Relaxed structures: amorphous Ta50Ti32Bi18 oxide

A learned potential made each cell by melting and quenching, and DFT then relaxed it at 0 K.

A cell of the glass, with its volume free (Bi6O69Ta16Ti10), relaxed in r2SCAN+rVV10:
101
Lattice="11.0054 0 0 0 11.0054 0 0 0 11.0054" pbc="T T T"
O 5.079 4.611 0.381
O 0.421 6.127 0.51
Ta 10.894 1.676 0.602
O 2.697 4.877 0.681
Bi 5.69 0.125 0.776
O 1.519 0.454 0.826
O 7.209 2.35 1.037
O 8.863 8.988 1.021
O 3.296 9.171 1.181
O 9.018 5.979 1.413
Ta 10.165 7.58 1.454
O 6.692 7.254 1.637
Ti 5.047 7.936 1.626
O 0.405 3.175 1.81
O 0.562 8.844 1.786
Ta 1.196 4.872 1.907
O 9.81 0.913 2.001
Ti 4.323 4.642 1.997
Ta 1.967 9.998 2.491
O 4.321 6.474 2.567
O 3.411 0.451 2.689
O 4.871 2.927 2.681
O 6.648 4.683 2.668
Ti 7.754 6.188 2.661
O 5.577 9.353 2.679
Ta 6.898 2.761 2.795
O 0.399 6.271 2.96
O 2.611 4.584 3.125
O 9.151 7.781 3.21
O 6.291 0.931 3.287
O 0.817 0.101 3.613
O 8.703 2.739 3.69
Ta 10.27 1.261 3.826
O 2.465 8.839 3.805
Ti 4.501 1.159 3.856
Bi 7.308 9.294 3.979
O 8.897 5.345 4.17
O 6.767 7.14 4.316
Bi 2.927 6.677 4.485
O 0.309 2.487 4.763
O 6.632 3.081 4.883
Bi 10.277 6.822 4.926
O 9.408 0.191 5.027
O 3.899 2.522 5.113
O 4.304 10.801 5.118
Ta 8.445 3.908 5.413
O 4.715 5.387 5.407
Ti 5.162 3.637 5.806
Ti 5.907 6.855 5.892
O 4.231 7.756 5.901
Bi 1.788 1.387 6.018
O 6.253 9.004 5.981
O 1.53 5.767 6.067
O 8.831 8.088 6.077
O 9.981 4.893 6.416
O 7.148 4.997 6.368
O 8.983 2.47 6.488
Ti 4.308 9.652 6.487
O 2.36 9.676 6.763
O 7.691 10.833 6.796
Ti 9.269 0.721 7.04
O 0.164 0.27 7.117
O 1.234 3.063 7.225
Ta 7.848 9.038 7.332
O 5.333 2.822 7.407
Ta 0.741 4.777 7.393
O 6.699 7.296 7.625
O 5.033 10.959 7.622
Ti 0.87 9.597 7.749
O 0.514 7.787 7.956
O 2.735 1.203 8.216
O 9.562 9.651 8.237
Bi 8.229 5.467 8.452
Ta 4.606 1.526 8.557
O 4.376 8.653 8.601
O 8.744 1.2 8.737
O 4.952 5.838 8.759
O 10.526 5.309 8.922
O 1.996 5.399 8.921
O 7.447 3.673 9.183
O 7.403 8.958 9.259
O 1.712 9.963 9.374
O 3.787 3.199 9.492
Ta 5.91 7.501 9.539
Ta 0.57 6.807 9.65
O 5.934 1.506 9.928
Ta 3.782 4.968 9.943
Ti 2.011 0.753 9.972
Ta 7.859 2.134 10.104
O 1.022 2.233 10.095
O 7.247 6.41 10.153
O 2.105 7.697 10.215
Ta 3.434 9.035 10.22
O 3.81 0.113 10.271
O 10.164 7.956 10.35
Ta 9.022 9.792 10.296
O 10.384 0.032 10.51
O 4.392 7.108 10.812
O 7.737 0.077 10.912
O 9.494 2.717 10.865
O 5.49 9.104 10.911

A cell of the glass, with its volume free (Bi6O69Ta16Ti10), relaxed in r2SCAN+rVV10:
101
Lattice="11.0977 0 0 0 11.0977 0 0 0 11.0977" pbc="T T T"
O 0.344 0.739 0.278
O 5.323 3.106 0.378
O 9.943 7.096 0.353
O 4.902 6.692 0.51
O 1.534 6.688 0.603
Ta 4.835 1.281 0.66
O 4.925 9.518 0.716
O 6.464 0.533 0.847
Ti 0.649 2.5 0.915
O 0.387 4.505 0.872
O 3.267 4.834 1.079
O 8.918 0.533 1.185
O 8.055 9.2 1.235
O 3.541 0.191 1.718
Ti 10.982 6.279 1.749
O 2.951 8.388 1.995
Ta 2.881 6.459 2.112
Ta 7.605 10.745 2.343
O 1.705 1.982 2.356
Bi 8.575 3.513 2.378
O 10.437 2.524 2.524
O 4.669 2.147 2.596
O 9.665 5.432 2.581
Ta 4.302 9.612 2.681
O 10.664 8.027 2.802
O 5.767 8.308 2.788
O 1.35 6.088 3.084
O 7.757 1.454 3.236
O 5.841 10.889 3.247
Ti 3.16 1.365 3.371
O 4.219 6.033 3.434
O 11.006 10.993 3.531
O 6.419 3.684 3.723
Ti 0.195 1.586 3.925
Ti 6.091 1.915 3.914
O 8.501 9.963 3.874
Ti 10.406 9.234 4.015
O 3.129 10.703 4.011
Ta 5.47 7.18 4.31
O 3.844 8.503 4.392
O 8.906 3.788 4.503
O 6.938 5.998 4.494
O 1.945 1.888 4.744
O 4.443 1.771 5.006
Bi 10.241 5.77 5.013
O 0.905 9.13 5.118
O 0.552 4.129 5.187
O 6.255 8.864 5.25
Ta 7.295 4.329 5.452
O 9.457 8.402 5.54
Ta 2.67 9.51 5.642
O 10.877 1.514 5.796
O 6.769 2.283 5.785
Ti 7.916 9.291 5.832
Ti 1.497 3.07 6.177
O 5.004 6.932 6.195
O 3.199 3.955 6.285
O 8.54 5.384 6.457
Ta 4.685 2.71 6.622
O 4.421 10.308 6.623
O 8.229 10.995 6.625
O 0.232 6.515 6.829
O 2.042 10.949 6.828
O 5.827 4.314 6.853
O 3.012 8.26 7.009
Ti 5.293 8.663 7.146
Bi 10.999 10.888 7.088
O 7.144 8.611 7.462
O 3.281 1.88 7.648
O 8.6 2.88 7.641
Bi 3.368 6.141 7.643
Ta 7.525 1.293 7.668
O 0.656 3.32 7.831
O 5.659 1.412 7.875
Ta 3.647 0.077 8.373
Bi 7.294 6.35 8.395
Ta 10.928 6.663 8.593
O 5.1 7.159 8.599
O 10.539 1.102 8.713
Ta 10.149 3.174 8.741
O 9.154 7.487 8.947
O 4.988 9.69 8.905
O 9.846 4.992 9.024
O 0.579 8.302 9.075
O 1.328 5.646 9.257
O 2.217 10.527 9.314
O 8.007 0.863 9.397
O 3.777 4.798 9.558
O 4.246 0.912 10.041
O 6.691 5.055 10.093
O 3.167 8.017 10.07
O 6.967 7.892 10.215
O 9.728 9.862 10.233
Ta 4.984 8.321 10.408
Ta 9.723 0.655 10.606
O 9.933 2.694 10.619
O 1.837 2.978 10.717
Ti 1.874 4.824 10.822
Ta 8.745 8.337 10.78
Bi 1.529 9.092 10.796
Ta 5.039 4.884 10.896

A cell of the glass, with its volume free (Bi5O67Ta15Ti11), relaxed in r2SCAN+rVV10:
98
Lattice="11.0695 0 0 0 11.0695 0 0 0 11.0695" pbc="T T T"
Ti 7.6 1.819 0.069
O 9.423 2.549 0.107
O 11.006 0.457 0.234
O 7.112 3.516 0.164
Bi 3.863 2.978 0.252
Ti 4.222 6.708 0.304
O 9.268 8.369 0.318
O 7.802 10.876 0.308
O 4.084 8.553 0.371
O 5.743 5.727 0.478
O 5.548 1.467 0.626
Ti 8.761 4.294 0.616
Ta 1.131 5.421 0.632
O 2.563 10.795 1.057
Ta 7.538 8.977 1.172
Ta 11.017 8.173 1.312
O 10.449 4.877 1.618
O 0.451 2.299 1.811
O 1.409 7.051 1.776
O 6.011 9.988 2.024
O 1.913 4.376 2.063
O 6.96 7.47 2.064
O 7.603 1.802 2.193
O 7.936 5.047 2.229
O 0.33 9.697 2.234
Ti 0.053 0.559 2.278
Ta 5.913 0.716 2.347
O 4.31 6.68 2.419
Ta 6.028 5.641 2.54
O 5.148 3.943 2.591
O 9.893 7.303 2.683
O 8.618 9.545 2.698
Ti 2.801 10.697 2.852
O 4.159 0.919 3.014
Ti 0.526 3.62 3.061
O 9.806 0.885 3.388
Ti 9.447 5.48 3.362
O 1.465 0.547 3.55
O 2.926 9.005 3.456
O 9.676 3.506 3.66
Ti 3.295 7.296 3.913
Ta 8.367 2.064 4.041
O 0.134 5.454 4.031
O 6.553 1.027 4.219
Ta 8.973 8.387 4.182
Bi 3.863 3.373 4.308
O 6.243 5.761 4.375
O 3.117 5.404 4.504
O 1.449 3.379 4.632
O 8.701 6.507 4.664
O 7.42 3.5 4.879
O 4.582 7.684 5.084
O 7.471 8.905 5.151
O 10.395 8.969 5.225
Ti 1.408 5.356 5.314
O 1.741 7.345 5.323
O 5.331 10.281 5.592
O 8.516 1.071 5.697
O 5.008 4.055 6.013
Ta 6.746 0.356 6.131
Ta 6.93 4.932 6.126
Ta 5.815 8.474 6.205
Ti 0.881 8.753 6.225
O 1.632 10.339 6.355
O 8.684 4.762 6.825
Bi 1.218 1.356 6.854
O 0.94 4.928 6.937
O 6.658 6.8 6.86
O 3.174 2.226 6.976
O 5.92 1.626 7.149
O 7.216 10.108 7.466
Ti 4.751 2.99 7.613
O 4.848 8.697 7.763
O 6.32 4.383 7.932
O 0.352 8.235 7.906
Bi 10.25 4.861 8.262
O 10.548 2.685 8.547
O 8.947 7.148 8.644
O 0.822 0.622 8.916
Bi 6.831 6.121 9.246
O 9.312 9.85 9.17
O 2.938 9.896 9.339
O 7.701 1.311 9.361
O 4.416 3.191 9.355
Ta 10.214 8.211 9.395
Ta 7.494 10.51 9.403
O 4.698 7.042 9.589
O 5.553 10.705 9.553
Ta 4.624 9.065 9.664
Ta 0.133 2.172 10.263
O 8.774 5.23 10.252
O 6.801 8.707 10.345
Ta 1.671 10.756 10.444
O 0.632 4.01 10.481
O 2.112 1.78 10.593
O 0.055 6.769 10.663
O 0.651 9.141 10.683
O 2.885 5.487 10.95

A cell of the glass, with its volume free (Bi6O69Ta16Ti10), relaxed in r2SCAN+rVV10:
101
Lattice="11.0179 0 0 0 11.0179 0 0 0 11.0179" pbc="T T T"
Ta 1.965 4.301 0.018
O 7.26 7.83 0.023
Ta 6.36 0.541 0.051
Ta 9.567 3.195 0.11
O 9.483 9.077 0.112
O 10.07 1.356 0.492
O 4.382 0.836 0.621
O 9.362 5.089 0.61
O 0.192 7.004 0.563
O 2.917 5.86 0.868
O 6.263 9.846 1.01
O 2.011 1.152 1.203
O 3.695 3.592 1.243
O 5.006 7.289 1.228
Ta 4.798 5.4 1.317
O 6.813 1.707 1.351
Bi 1.948 7.95 1.465
Ta 8.012 8.953 1.56
O 0.891 4.479 1.74
O 6.423 4.52 1.906
O 8.789 10.665 1.875
O 8.75 3.013 1.952
Ta 10.311 6.091 1.994
Ta 3.789 1.902 2.196
O 8.977 7.367 2.187
O 0.831 9.916 2.167
O 11.007 2.075 2.608
Ti 9.181 1.234 2.744
Ti 6.998 3.104 2.833
O 3.3 0.072 3.033
Ta 1.191 0.49 2.966
O 0.827 6.888 3.077
O 5.256 2.267 3.285
O 4.44 5.596 3.286
O 7.367 9.025 3.334
O 2.339 2.425 3.415
Ta 0.586 3.701 3.518
O 10.125 4.869 3.569
O 2.763 8.346 3.793
O 7.962 1.737 3.931
O 10.368 0.348 4.04
O 6.753 4.23 4.53
O 1.889 4.78 4.477
Ta 3.308 9.894 4.645
Ti 1.94 6.665 4.656
O 5.178 9.991 4.664
O 1.693 0.063 4.845
O 6.402 7.073 4.843
Ta 5.301 5.528 4.934
Ti 6.649 8.871 4.967
O 0.236 2.666 5.171
O 4.494 3.872 5.632
O 3.633 6.745 5.578
Ta 10.802 0.861 5.932
Bi 6.121 2.4 5.981
Bi 2.518 3.041 6.031
O 0.928 6.94 6.042
O 7.965 9.493 6.112
O 9.082 6.965 6.245
O 10.7 9.95 6.431
O 3.107 9.371 6.474
O 9.363 1.642 6.864
Ti 9.478 8.519 6.935
O 5.639 8.802 6.942
Bi 8.85 4.924 6.962
O 5.334 6.072 7.011
O 4.245 1.645 7.119
O 1.179 1.048 7.184
O 1.879 4.701 7.205
Ti 4.144 7.642 7.205
O 6.805 3.786 7.49
O 7.166 0.516 7.691
Ti 6.877 9.729 7.915
Ta 1.117 6.188 7.971
Bi 1.391 9.957 8.004
O 2.609 7.531 8.166
O 10.414 5.402 8.34
O 10.853 7.961 8.292
O 4.437 3.944 8.479
O 8.321 8.691 8.458
Ti 8.646 1.217 8.572
O 7.73 5.782 8.634
Ta 5.86 5.215 8.659
O 10.117 0.114 8.904
Ta 4.114 2.108 8.945
O 3.116 0.383 9.248
O 5.101 7.243 9.16
O 8.665 2.866 9.518
O 5.86 9.916 9.509
O 5.787 1.79 9.671
O 1.715 5.576 9.709
Bi 9.282 7.134 9.884
O 2.703 2.901 9.994
O 8.057 0.287 10.217
O 0.252 3.526 10.521
O 0.995 10.257 10.493
O 5.541 5.112 10.564
Ta 5.387 8.372 10.676
Ti 10.161 10.726 10.704
Ti 2.708 10.913 10.936
O 3.646 9.279 11.01

A cell of the glass, with its volume free (Bi6O69Ta16Ti10), relaxed in r2SCAN+rVV10:
101
Lattice="11.0735 0 0 0 11.0735 0 0 0 11.0735" pbc="T T T"
O 8.827 5.225 0.091
Ti 0.814 0.07 0.269
O 5.542 5.324 0.351
Ti 9.887 6.699 0.379
O 6.02 8.071 0.434
Ta 8.767 0.225 0.456
O 5.301 2.143 0.673
O 3.5 6.741 0.742
O 2.477 1.125 0.779
O 0.578 6.914 0.813
Ta 2.083 5.515 0.944
O 10.579 1.265 1.039
O 3.231 3.95 0.99
Bi 7.191 4.048 1.097
O 0.624 4.034 1.512
Ti 5.215 6.894 1.494
O 1.537 10.071 1.526
O 7.625 1.303 1.592
O 4.575 10.682 1.898
O 9.372 7.233 2.023
Ti 5.699 1.105 2.065
O 8.958 10.12 2.104
O 6.947 6.077 2.349
Ti 2.922 0.195 2.424
Ta 10.928 2.701 2.462
O 9.073 3.272 2.605
O 3.996 1.733 2.916
O 1.951 6.203 2.862
Bi 0.557 7.85 3.003
O 1.14 1.304 3.132
O 6.311 2.75 3.192
O 4.519 7.337 3.172
Ta 8.256 6.808 3.549
O 4.145 4.74 3.59
Ti 8.083 2.084 3.687
O 7.016 0.312 3.821
O 9.645 0.996 3.897
O 7.743 8.502 4.035
Ta 8.776 10.212 3.961
O 0.141 3.498 4.166
Ti 3.393 6.342 4.222
O 2.475 10.629 4.197
Ta 4.613 3.065 4.261
O 10.103 6.789 4.357
O 10.6 9.761 4.375
Ti 0.597 0.253 4.609
O 2.243 8.027 4.834
O 7.782 5.521 4.865
O 2.998 2.762 5.213
O 1.873 5.276 5.238
O 5.101 1.299 5.274
O 8.076 2.758 5.355
Ta 1.299 3.576 5.642
O 5.693 3.782 5.689
O 4.816 9.63 5.694
Ta 2.88 9.491 5.831
O 8.086 10.466 5.822
Ta 6.209 10.941 5.757
O 0.431 1.524 5.899
O 4.147 6.433 5.978
Ta 7.413 4.357 6.292
O 1.192 10.343 6.302
Bi 10.739 6.428 6.565
O 0.008 4.208 6.935
O 8.709 5.887 7.282
O 3.171 0.073 7.43
O 6.275 0.624 7.465
O 2.014 2.617 7.53
Ti 3.267 6.651 7.503
O 2.849 8.482 7.525
Bi 4.405 1.969 7.572
Ta 1.039 0.748 7.776
O 8.383 3.501 7.813
O 6.291 4.957 7.76
O 2.053 5.337 7.843
Bi 8.835 1.306 7.948
O 10.47 10.767 8.01
O 10.933 7.924 8.224
O 8.271 9.135 8.414
O 10.894 2.12 8.51
Ta 0.968 3.992 8.824
O 5.608 9.167 8.879
O 4.334 6.567 8.96
Ti 9.98 9.172 8.982
Ta 8.459 5.04 9.08
O 10.342 4.864 9.27
Bi 3.654 10.018 9.341
O 4.276 3.683 9.433
Ta 5.467 5.161 9.495
O 7.136 6.551 9.485
O 1.509 11.055 9.536
O 4.199 1.057 9.601
Ta 7.04 8.524 9.833
O 7.075 3.922 9.922
O 8.608 1.366 10.037
O 1.799 2.737 10.034
O 1.586 5.204 10.242
O 9.179 7.91 10.379
O 10.358 10.233 10.702
Ta 3.492 2.486 10.88
O 7.51 10.099 10.853
